Relaxed point defects in BaBi2O4 (C2/m)

Each is one defect in a periodic cell, named by the atoms that it adds and removes. Nearby atoms may have rearranged, and its site needn't be the most stable one. Unless it was free, the lattice is the bulk crystal's, which may come from another functional.

Bi in place of one O atom (Ba8Bi17O31, charge +1), loosely relaxed in r2SCAN+rVV10:
56
Lattice="0.4876 -8.8505 -6.0565 -0.4876 -8.8505 6.0565 -9.3063 -2.2126 -6.5615" pbc="T T T"
Ba -3.837 -8.805 -7.892
Bi -7.192 -15.495 -7.677
Bi -7.229 -6.619 -7.659
Bi -7.19 -11.071 -7.634
O -5.164 -11.017 -7.412
O -5.21 -6.616 -7.359
O -7.298 -8.843 -6.954
O -7.056 -13.284 -6.921
O -7.387 -4.424 -6.935
O -1.585 -11.056 -5.585
O -7.676 -15.499 -5.543
O -7.672 -11.055 -5.506
O -7.737 -6.633 -5.522
O -7.732 -2.212 -5.496
O -3.69 -13.152 -5.231
O -3.679 -8.95 -5.212
Bi -7.95 -13.291 -4.979
Bi -1.67 -8.885 -4.987
Bi -8.06 -8.833 -4.954
Bi -8.056 -17.688 -4.948
Bi -8.12 -4.438 -4.914
Ba -4.945 -15.452 -4.751
Ba -5 -6.685 -4.712
Ba -4.995 -11.047 -4.644
O -6.347 -17.68 -3.821
O -6.409 -4.456 -3.779
O -6.381 -13.331 -3.667
O -6.42 -8.822 -3.721
O -2.695 -15.496 -3.122
O -2.682 -6.599 -3.122
O -2.812 -11.073 -2.746
O -2.828 -2.213 -2.734
Ba -4.371 -4.441 -1.827
Bi -1.208 -15.482 -1.657
Ba -4.308 -13.288 -1.719
Ba -4.285 -8.875 -1.727
Bi -7.687 -11.064 -1.565
Bi -1.21 -6.623 -1.638
Bi -1.193 -11.09 -1.478
O -5.657 -6.704 -1.356
Bi -1.055 -2.211 -1.425
O -5.663 -11.068 -1.206
O -1.453 -17.74 -1.018
O -1.532 -13.376 -0.956
O -1.464 -4.378 -1.009
O -7.845 -8.856 -0.909
O -1.518 -8.736 -0.94
O -2.667 -15.696 -0.107
O -2.676 -6.426 -0.094
O -4.004 -13.247 1.01
O -3.968 -8.911 1.012
Bi -2.172 -4.381 1.076
Bi -2.114 -14.043 1.243
Bi -2.078 -8.1 1.226
Ba -5.529 -11.073 1.463
Bi -1.8 -11.064 1.61

Bi in place of one O atom (Ba8Bi17O31, charge +3), loosely relaxed in r2SCAN+rVV10:
56
Lattice="0.4876 -8.8505 -6.0565 -0.4876 -8.8505 6.0565 -9.3063 -2.2126 -6.5615" pbc="T T T"
Ba -4.061 -8.747 -7.792
Bi -7.275 -15.488 -7.634
Bi -7.23 -11.093 -7.589
Bi -7.278 -6.729 -7.647
O -5.204 -11.04 -7.367
O -5.296 -6.519 -7.272
O -7.899 -4.428 -7.017
O -7.118 -13.29 -6.859
O -7.231 -8.85 -6.896
O -7.957 -15.495 -5.566
O -8.008 -2.214 -5.57
O -7.785 -11.046 -5.493
O -7.778 -6.623 -5.519
O -3.598 -13.252 -5.199
O -1.041 -11.087 -5.151
O -3.599 -8.892 -5.226
Bi -1.606 -8.66 -4.951
Bi -8.239 -17.676 -4.93
Bi -8.019 -13.277 -4.88
Bi -8.038 -8.807 -4.901
Bi -8.137 -4.501 -4.813
Ba -4.898 -6.636 -4.669
Ba -4.957 -15.483 -4.648
Ba -4.961 -11.071 -4.64
O -6.245 -4.42 -3.95
O -6.5 -17.626 -3.823
O -6.305 -13.383 -3.738
O -6.356 -8.78 -3.739
O -3.034 -15.494 -2.858
O -3.013 -6.63 -2.844
O -3.085 -11.051 -2.629
Bi -1.127 -11.05 -2.074
Bi -1.294 -15.615 -1.819
Bi -1.287 -6.514 -1.787
Ba -4.344 -13.23 -1.735
Ba -4.349 -8.891 -1.724
Ba -4.581 -4.528 -1.724
Bi -7.913 -10.948 -1.645
O -1.387 -13.327 -1.434
O -1.397 -8.806 -1.398
O -5.91 -11.094 -1.332
O -5.769 -6.763 -1.187
Bi -0.792 -2.234 -1.064
O -1.685 -17.829 -1.03
O -1.679 -4.337 -1.009
O -7.973 -8.846 -0.884
O -2.157 -15.417 0.139
O -1.225 -11.063 0.068
O -2.177 -6.738 0.161
Bi -1.518 -13.258 0.715
Bi -1.512 -8.855 0.746
O -3.588 -12.667 1.02
O -3.566 -9.453 1.076
Bi -2.103 -4.649 1.131
Ba -5.944 -10.983 1.232
Bi -2.989 -11.097 2.429

Bi in place of one O atom (Ba8Bi17O31, charge +5), loosely relaxed in r2SCAN+rVV10:
56
Lattice="0.4876 -8.8505 -6.0565 -0.4876 -8.8505 6.0565 -9.3063 -2.2126 -6.5615" pbc="T T T"
O -6.64 -9.676 -10.233
Bi -7.163 -11.034 -8.088
Ba -3.578 -8.753 -7.928
O -5.148 -11.001 -7.795
Bi -7.247 -15.515 -7.597
Bi -7.235 -6.581 -7.604
O -5.207 -6.623 -7.496
O -7.255 -13.277 -7.163
O -7.434 -8.777 -7.175
O -7.891 -17.578 -6.695
O -7.899 -4.51 -6.665
O -7.621 -11.02 -5.719
O -7.45 -15.259 -5.394
O -1.055 -11.102 -5.439
O -7.377 -6.813 -5.377
O -3.52 -13.368 -5.331
Bi -8.119 -13.095 -5.255
O -3.392 -8.817 -5.333
Bi -8.15 -8.962 -5.204
Ba -4.675 -11.055 -5.082
O -3.626 -4.532 -5.093
Bi -1.403 -8.838 -4.895
Bi -8.559 -17.027 -4.774
Ba -4.761 -6.8 -4.671
Bi -8.507 -5.077 -4.74
Ba -4.85 -15.39 -4.623
O -7.099 -3.564 -4.162
O -6.537 -12.743 -3.721
O -6.451 -9.394 -3.679
Bi -7.478 -11.035 -2.795
O -3.111 -11.083 -2.746
O -2.849 -15.34 -2.62
O -2.982 -6.759 -2.628
O -2.756 -2.26 -2.645
Ba -4.22 -4.523 -1.859
Ba -4.338 -13.234 -1.716
Ba -4.379 -8.932 -1.677
Bi -1.377 -11.054 -1.636
Bi -1.195 -6.75 -1.616
Bi -1.066 -15.402 -1.523
Bi -1.012 -2.265 -1.501
O -5.723 -6.711 -1.365
O -6.338 -11.067 -0.97
O -1.632 -8.892 -0.97
O -1.39 -17.681 -0.939
O -1.537 -13.249 -0.896
O -1.446 -4.495 -0.944
Bi -8.179 -11.052 0.216
O -2.347 -11.047 0.322
O -1.663 -6.729 0.51
O -1.468 -15.443 0.655
O -4.072 -8.722 1.027
Bi -2.098 -13.097 1.196
Bi -2.029 -8.9 1.164
Bi -2.019 -4.606 1.154
Ba -5.098 -11.041 1.594

Bi in place of one O atom (Ba8Bi17O31, charge -1), loosely relaxed in r2SCAN+rVV10:
56
Lattice="0.4876 -8.8505 -6.0565 -0.4876 -8.8505 6.0565 -9.3063 -2.2126 -6.5615" pbc="T T T"
Ba -3.955 -8.828 -7.872
Bi -7.236 -15.442 -7.562
Bi -7.274 -6.628 -7.595
Bi -7.305 -11.194 -7.514
O -5.292 -11.033 -7.272
O -5.283 -6.67 -7.188
O -7.23 -4.431 -6.998
O -7.487 -8.91 -6.908
O -7.049 -13.314 -6.686
O -1.663 -10.953 -5.884
O -7.628 -2.193 -5.579
O -7.828 -6.647 -5.49
O -7.638 -15.538 -5.418
O -7.802 -11.112 -5.388
O -3.516 -13.22 -5.271
O -3.713 -8.783 -5.276
Bi -8.147 -4.348 -5.051
Bi -8.055 -17.727 -4.958
Bi -1.711 -8.979 -4.971
Bi -8.174 -8.921 -4.884
Ba -4.888 -15.406 -4.751
Bi -7.973 -13.336 -4.729
Ba -4.904 -11.09 -4.643
O -3.763 -4.638 -4.644
Ba -5.206 -6.763 -4.533
Bi -1.808 -5.193 -4.322
O -6.358 -17.725 -3.817
O -6.491 -8.994 -3.692
O -6.617 -4.379 -3.672
O -6.183 -13.282 -3.617
O -2.568 -10.441 -3.264
O -3.019 -15.626 -2.877
O -2.78 -6.757 -2.813
O -3.055 -2.121 -2.776
O -1.591 -13.218 -2.524
Bi -0.924 -11.187 -2.167
Bi -1.289 -15.467 -1.796
Ba -4.178 -8.871 -1.76
Ba -4.438 -4.361 -1.826
Bi -1.273 -2.113 -1.78
Bi -7.588 -11.025 -1.654
Ba -4.286 -13.421 -1.588
Bi -1.06 -6.655 -1.532
O -5.682 -6.693 -1.415
O -5.571 -11.068 -1.295
O -1.56 -4.346 -1.29
O -1.575 -17.619 -1.143
O -7.829 -8.831 -0.921
O -1.402 -8.699 -0.864
O -2.404 -15.274 0.009
O -1.938 -6.445 0.39
Bi -1.862 -11.421 0.483
O -4.043 -8.741 0.834
Bi -1.976 -4.268 1.009
Bi -2.04 -8.545 1.254
Ba -5.413 -11.042 1.383

Bi in place of one O atom (Ba8Bi17O31, charge -3), loosely relaxed in r2SCAN+rVV10:
56
Lattice="0.4876 -8.8505 -6.0565 -0.4876 -8.8505 6.0565 -9.3063 -2.2126 -6.5615" pbc="T T T"
Ba -3.962 -8.821 -7.911
Bi -7.289 -6.633 -7.591
Bi -7.311 -15.46 -7.497
Bi -7.309 -11.115 -7.511
O -5.27 -11.058 -7.311
O -5.272 -6.574 -7.303
O -7.449 -4.415 -7.029
O -7.323 -8.859 -6.837
O -7.153 -13.284 -6.703
O -1.499 -11.06 -5.936
O -7.785 -6.626 -5.478
O -7.694 -2.211 -5.534
O -7.763 -15.509 -5.364
O -7.8 -11.056 -5.387
O -3.572 -13.36 -5.349
O -3.62 -8.725 -5.317
O -3.712 -4.646 -5.086
Bi -1.595 -9.041 -5.007
Bi -8.185 -4.376 -4.967
Bi -8.122 -17.76 -4.862
Bi -8.121 -8.855 -4.84
Bi -8.051 -13.253 -4.727
Ba -4.908 -11.06 -4.711
Ba -5.062 -15.398 -4.641
Ba -5.132 -6.718 -4.597
O -6.355 -17.75 -3.764
O -6.218 -13.152 -3.654
O -6.371 -8.951 -3.694
O -6.524 -4.392 -3.735
O -2.765 -11.005 -3.138
O -2.948 -15.519 -2.782
O -3.161 -2.209 -2.759
O -2.964 -6.606 -2.749
Bi -0.796 -11.092 -2.244
Ba -4.461 -4.445 -1.864
Bi -1.303 -2.204 -1.911
Ba -4.231 -8.87 -1.754
Ba -4.239 -13.248 -1.735
Bi -1.143 -6.582 -1.675
Bi -1.155 -15.575 -1.649
Bi -7.679 -11.031 -1.605
O -5.748 -6.706 -1.282
O -1.68 -17.753 -1.2
O -5.669 -11.05 -1.24
O -1.631 -4.365 -1.226
O -1.821 -13.735 -0.797
O -7.897 -8.84 -0.837
O -1.759 -8.449 -0.834
O -1.265 -15.869 0.525
Bi -1.758 -11.087 0.452
O -1.272 -6.288 0.481
O -4.144 -8.636 0.915
Bi -2.033 -4.247 1.011
Bi -2.126 -8.289 1.322
Bi -2.169 -13.871 1.352
Ba -5.432 -11.057 1.379

Bi in place of one O atom (Ba8Bi17O31, charge +2, atomic moments summing to 0.8 μB), loosely relaxed in r2SCAN+rVV10:
56
Lattice="0.4876 -8.8505 -6.0565 -0.4876 -8.8505 6.0565 -9.3063 -2.2126 -6.5615" pbc="T T T"
Ba -3.876 -8.772 -7.851
Bi -7.234 -6.606 -7.656
Bi -7.211 -15.476 -7.641
Bi -7.224 -11.05 -7.612
O -5.191 -11.015 -7.42
O -5.218 -6.544 -7.315
O -7.332 -8.828 -6.95
O -7.597 -4.413 -6.968
O -7.132 -13.266 -6.89
O -1.446 -11.068 -5.618
O -7.719 -15.474 -5.514
O -7.708 -11.029 -5.495
O -7.719 -6.627 -5.512
O -7.73 -2.207 -5.469
O -3.631 -13.157 -5.23
O -3.642 -8.994 -5.197
Bi -1.629 -8.964 -4.979
Bi -8.048 -17.681 -4.929
Bi -8.039 -13.259 -4.945
Bi -8.077 -8.815 -4.945
Bi -8.09 -4.454 -4.87
Ba -5.001 -15.394 -4.747
Ba -5.028 -11.075 -4.668
Ba -4.963 -6.697 -4.695
O -6.282 -4.466 -3.877
O -6.396 -8.796 -3.772
O -6.38 -17.63 -3.749
O -6.43 -13.298 -3.666
O -2.641 -15.597 -3.185
O -2.631 -6.499 -3.107
O -2.808 -11.108 -2.823
O -2.828 -2.123 -2.719
Ba -4.38 -8.914 -1.764
Ba -4.355 -4.414 -1.813
Bi -1.177 -15.526 -1.685
Ba -4.248 -13.266 -1.726
Bi -1.187 -11.03 -1.56
Bi -1.159 -6.64 -1.596
Bi -7.718 -11.077 -1.546
Bi -1.018 -2.232 -1.497
O -5.66 -6.663 -1.353
O -5.689 -11.136 -1.181
O -1.376 -17.746 -0.993
O -1.598 -8.769 -0.984
O -1.452 -4.388 -1
O -1.44 -13.413 -0.938
O -7.788 -8.844 -0.871
O -2.722 -15.688 -0.165
O -2.499 -6.465 0.055
O -4.138 -8.825 0.92
O -3.67 -12.979 1.053
Bi -2.115 -4.363 1.112
Bi -1.918 -14.254 1.244
Bi -2.209 -8.23 1.233
Bi -2.149 -11.357 1.451
Ba -5.62 -10.99 1.487

Bi in place of one O atom (Ba8Bi17O31, charge +4, atomic moments summing to 0.7 μB), loosely relaxed in r2SCAN+rVV10:
56
Lattice="0.4876 -8.8505 -6.0565 -0.4876 -8.8505 6.0565 -9.3063 -2.2126 -6.5615" pbc="T T T"
Ba -4.028 -8.753 -7.821
Bi -7.243 -6.734 -7.655
Bi -7.294 -15.492 -7.635
Bi -7.241 -11.083 -7.601
O -5.194 -11.06 -7.438
O -5.256 -6.522 -7.303
O -7.911 -4.441 -7.014
O -7.207 -13.284 -6.874
O -7.179 -8.85 -6.886
O -8.035 -15.499 -5.579
O -7.989 -2.233 -5.562
O -7.807 -11.039 -5.504
O -7.754 -6.624 -5.53
O -1.043 -11.078 -5.283
O -3.6 -13.199 -5.202
O -3.589 -8.935 -5.248
Bi -1.596 -8.786 -4.955
Bi -8.211 -17.699 -4.923
Bi -8.051 -13.273 -4.88
Bi -8.014 -8.792 -4.903
Bi -8.169 -4.529 -4.811
Ba -4.944 -15.469 -4.655
Ba -4.992 -11.061 -4.669
Ba -4.882 -6.645 -4.696
O -6.288 -4.463 -3.935
O -6.466 -17.618 -3.84
O -6.322 -13.372 -3.76
O -6.346 -8.787 -3.728
O -2.962 -15.507 -2.904
O -2.968 -6.623 -2.881
O -2.988 -11.031 -2.626
Bi -1.253 -15.664 -1.829
Ba -4.331 -13.222 -1.79
Bi -1.135 -11.039 -1.794
Bi -1.269 -6.459 -1.8
Ba -4.364 -8.884 -1.739
Ba -4.561 -4.544 -1.746
Bi -7.877 -10.957 -1.634
O -1.35 -13.351 -1.289
O -5.878 -11.098 -1.283
O -1.356 -8.764 -1.241
O -5.781 -6.743 -1.178
Bi -0.747 -2.231 -1.18
O -1.662 -17.857 -1.069
O -1.686 -4.296 -1.052
O -7.98 -8.853 -0.885
O -2.194 -15.515 0.11
O -2.244 -6.624 0.127
O -1.442 -11.054 0.386
Bi -1.564 -13.538 0.802
Bi -1.575 -8.558 0.847
O -3.614 -12.777 0.992
O -3.598 -9.334 1.056
Bi -2.101 -4.52 1.12
Ba -5.984 -11.027 1.286
Bi -2.905 -11.088 2.145

Bi in place of one O atom (Ba8Bi17O31, charge -2, atomic moments summing to 0.7 μB), loosely relaxed in r2SCAN+rVV10:
56
Lattice="0.4876 -8.8505 -6.0565 -0.4876 -8.8505 6.0565 -9.3063 -2.2126 -6.5615" pbc="T T T"
Ba -3.938 -8.83 -7.893
Bi -7.274 -6.624 -7.599
Bi -7.303 -15.477 -7.528
Bi -7.297 -11.097 -7.543
O -5.271 -11.064 -7.3
O -5.261 -6.596 -7.295
O -7.385 -4.416 -7.002
O -7.334 -8.856 -6.864
O -7.233 -13.281 -6.776
O -1.642 -11.062 -5.952
O -7.794 -6.628 -5.485
O -7.732 -2.209 -5.539
O -7.762 -15.504 -5.397
O -7.799 -11.055 -5.425
O -3.557 -13.339 -5.309
O -3.589 -8.758 -5.278
O -3.642 -4.721 -5.101
Bi -1.572 -9.056 -5.027
Bi -8.16 -4.386 -4.979
Bi -8.112 -17.743 -4.882
Bi -8.118 -8.867 -4.864
Bi -8.064 -13.248 -4.781
Ba -4.897 -11.064 -4.686
Ba -5.057 -15.384 -4.625
Ba -5.113 -6.737 -4.59
O -6.356 -17.75 -3.78
O -6.492 -4.393 -3.765
O -6.268 -13.153 -3.666
O -6.399 -8.958 -3.697
O -2.765 -11.014 -3.045
O -2.943 -15.505 -2.752
O -3.14 -2.212 -2.804
O -2.95 -6.625 -2.731
Bi -0.874 -11.071 -2.07
Bi -1.305 -2.204 -1.89
Ba -4.431 -4.446 -1.846
Bi -1.145 -15.547 -1.663
Ba -4.232 -13.26 -1.707
Ba -4.214 -8.865 -1.722
Bi -1.133 -6.6 -1.686
Bi -7.679 -11.041 -1.613
O -5.752 -6.692 -1.277
O -1.643 -17.767 -1.191
O -5.674 -11.047 -1.237
O -1.603 -4.35 -1.209
O -7.894 -8.843 -0.852
O -1.606 -8.538 -0.866
O -1.665 -13.63 -0.838
O -1.463 -6.306 0.427
O -1.44 -15.84 0.469
Bi -1.933 -11.075 0.562
O -4.088 -8.563 0.909
Bi -2.025 -4.229 1.002
Bi -2.079 -8.273 1.334
Bi -2.108 -13.877 1.357
Ba -5.47 -11.067 1.384

Bi in place of one Ba atom (Ba7Bi17O32, charge +3), loosely relaxed in r2SCAN+rVV10:
56
Lattice="0.4876 -8.8505 -6.0565 -0.4876 -8.8505 6.0565 -9.3063 -2.2126 -6.5615" pbc="T T T"
Ba -3.971 -8.884 -7.889
Bi -7.343 -6.637 -7.588
Bi -7.345 -15.523 -7.493
Bi -7.352 -11.083 -7.527
O -5.309 -6.63 -7.46
O -5.34 -11.068 -7.253
O -7.766 -4.386 -7.034
O -7.41 -8.828 -6.917
O -7.362 -13.307 -6.845
O -1.5 -11.099 -5.713
O -8.266 -2.216 -5.673
O -7.92 -11.047 -5.428
O -7.581 -6.531 -5.433
O -7.682 -15.582 -5.348
O -3.59 -8.836 -5.292
O -3.612 -13.302 -5.231
Bi -1.572 -8.839 -5.029
Bi -8.066 -8.796 -4.876
Bi -8.014 -4.329 -4.92
Bi -7.933 -17.87 -4.848
Bi -8.059 -13.302 -4.818
Ba -4.829 -6.615 -4.791
Ba -4.849 -15.529 -4.725
Ba -4.917 -11.055 -4.722
O -6.036 -3.851 -4.199
O -5.999 -18.384 -4.099
O -6.305 -13.246 -3.758
O -6.331 -8.863 -3.798
O -3.215 -2.266 -3.041
O -2.972 -15.508 -2.78
O -3.051 -6.654 -2.8
O -3.032 -11.063 -2.672
Ba -4.358 -13.297 -1.928
Ba -4.436 -8.846 -1.889
Bi -1.199 -11.071 -1.757
Ba -4.509 -4.439 -1.805
Bi -1.258 -15.52 -1.664
Bi -1.334 -6.66 -1.696
Bi -1.374 -2.244 -1.671
Bi -7.772 -11.053 -1.538
O -5.803 -6.655 -1.287
O -1.647 -17.751 -1.124
O -1.553 -13.278 -1.099
O -1.576 -8.894 -1.113
O -1.673 -4.436 -1.122
O -5.798 -11.147 -0.764
O -7.858 -8.905 -0.817
O -2.198 -6.721 0.28
O -2.014 -15.459 0.35
O -1.569 -11.077 0.376
O -4.01 -12.91 0.719
O -4.032 -9.299 0.732
Bi -1.928 -13.211 1.008
Bi -1.948 -8.933 0.993
Bi -2.087 -4.515 1.018
Bi -5.103 -11.11 1.286

Bi in place of one Ba atom (Ba7Bi17O32, charge +1), relaxed in r2SCAN+rVV10:
56
Lattice="0.4876 -8.8505 -6.0565 -0.4876 -8.8505 6.0565 -9.3063 -2.2126 -6.5615" pbc="T T T"
Ba -3.925 -8.902 -7.957
Bi -7.336 -15.52 -7.566
Bi -7.321 -11.088 -7.593
Bi -7.333 -6.645 -7.577
O -5.304 -6.672 -7.402
O -5.308 -11.079 -7.316
O -7.503 -4.425 -6.951
O -7.416 -13.302 -6.919
O -7.431 -8.861 -6.934
O -1.428 -11.084 -5.699
O -8.204 -2.231 -5.619
O -7.821 -11.076 -5.476
O -7.705 -15.537 -5.431
O -7.676 -6.626 -5.438
O -3.571 -13.298 -5.321
O -3.566 -8.848 -5.339
Bi -1.544 -8.847 -5.044
Bi -8.064 -17.776 -4.886
Bi -8.061 -13.298 -4.87
Bi -8.074 -8.856 -4.887
Bi -8.068 -4.391 -4.894
Ba -4.869 -15.522 -4.75
Ba -4.892 -11.071 -4.755
Ba -4.873 -6.643 -4.757
O -6.18 -18.074 -4.087
O -6.192 -4.079 -4.073
O -6.295 -13.269 -3.816
O -6.325 -8.892 -3.814
O -3.014 -15.488 -2.753
O -3.023 -6.668 -2.767
O -3 -2.238 -2.799
O -3.065 -11.077 -2.672
Ba -4.431 -13.294 -1.853
Ba -4.427 -4.413 -1.899
Ba -4.437 -8.867 -1.847
Bi -1.266 -15.489 -1.679
Bi -1.242 -11.081 -1.719
Bi -1.283 -6.676 -1.683
Bi -1.253 -2.229 -1.679
Bi -7.816 -11.076 -1.522
O -5.797 -6.643 -1.332
O -1.564 -17.709 -1.111
O -1.59 -13.269 -1.088
O -1.589 -8.893 -1.092
O -1.557 -4.453 -1.103
O -5.828 -11.082 -0.866
O -7.973 -8.885 -0.881
O -2.051 -6.692 0.324
O -1.962 -15.467 0.354
O -1.711 -11.077 0.385
O -4.049 -13.086 0.786
O -4.048 -9.093 0.791
Bi -2.001 -13.242 1.037
Bi -2 -8.908 1.032
Bi -2.047 -4.469 1.009
Bi -5.257 -11.079 1.285

Bi in place of one Ba atom (Ba7Bi17O32, charge +2, atomic moments summing to 0.9 μB), loosely relaxed in r2SCAN+rVV10:
56
Lattice="0.4876 -8.8505 -6.0565 -0.4876 -8.8505 6.0565 -9.3063 -2.2126 -6.5615" pbc="T T T"
Ba -3.931 -8.889 -7.941
Bi -7.324 -11.084 -7.574
Bi -7.339 -6.65 -7.575
Bi -7.346 -15.516 -7.542
O -5.307 -6.665 -7.419
O -5.308 -11.079 -7.312
O -7.571 -4.412 -6.974
O -7.406 -13.308 -6.898
O -7.418 -8.854 -6.923
O -1.424 -11.09 -5.689
O -8.259 -2.229 -5.649
O -7.838 -11.071 -5.46
O -7.688 -15.558 -5.399
O -7.644 -6.596 -5.428
O -3.578 -13.293 -5.304
O -3.567 -8.848 -5.337
Bi -1.547 -8.836 -5.038
Bi -8.038 -17.809 -4.878
Bi -8.055 -13.298 -4.854
Bi -8.069 -8.84 -4.878
Bi -8.059 -4.365 -4.908
Ba -4.894 -11.065 -4.751
Ba -4.853 -6.649 -4.769
Ba -4.855 -15.515 -4.748
O -6.123 -18.194 -4.106
O -6.144 -3.964 -4.126
O -6.291 -13.27 -3.806
O -6.322 -8.884 -3.807
O -3.016 -2.247 -2.908
O -3.002 -15.486 -2.763
O -3.029 -6.665 -2.781
O -3.069 -11.072 -2.662
Ba -4.419 -13.292 -1.877
Ba -4.441 -8.86 -1.861
Ba -4.442 -4.43 -1.873
Bi -1.266 -15.487 -1.671
Bi -1.234 -11.077 -1.737
Bi -1.302 -6.679 -1.682
Bi -1.291 -2.236 -1.67
Bi -7.81 -11.067 -1.53
O -5.804 -6.641 -1.326
O -1.583 -17.721 -1.115
O -1.593 -13.264 -1.083
O -1.602 -8.899 -1.094
O -1.587 -4.451 -1.104
O -7.961 -8.895 -0.863
O -5.829 -11.098 -0.813
O -2.124 -6.709 0.308
O -1.99 -15.455 0.355
O -1.656 -11.075 0.383
O -4.047 -13.007 0.782
O -4.052 -9.177 0.79
Bi -1.977 -13.218 1.039
Bi -1.98 -8.928 1.026
Bi -2.056 -4.496 1.017
Bi -5.211 -11.089 1.292
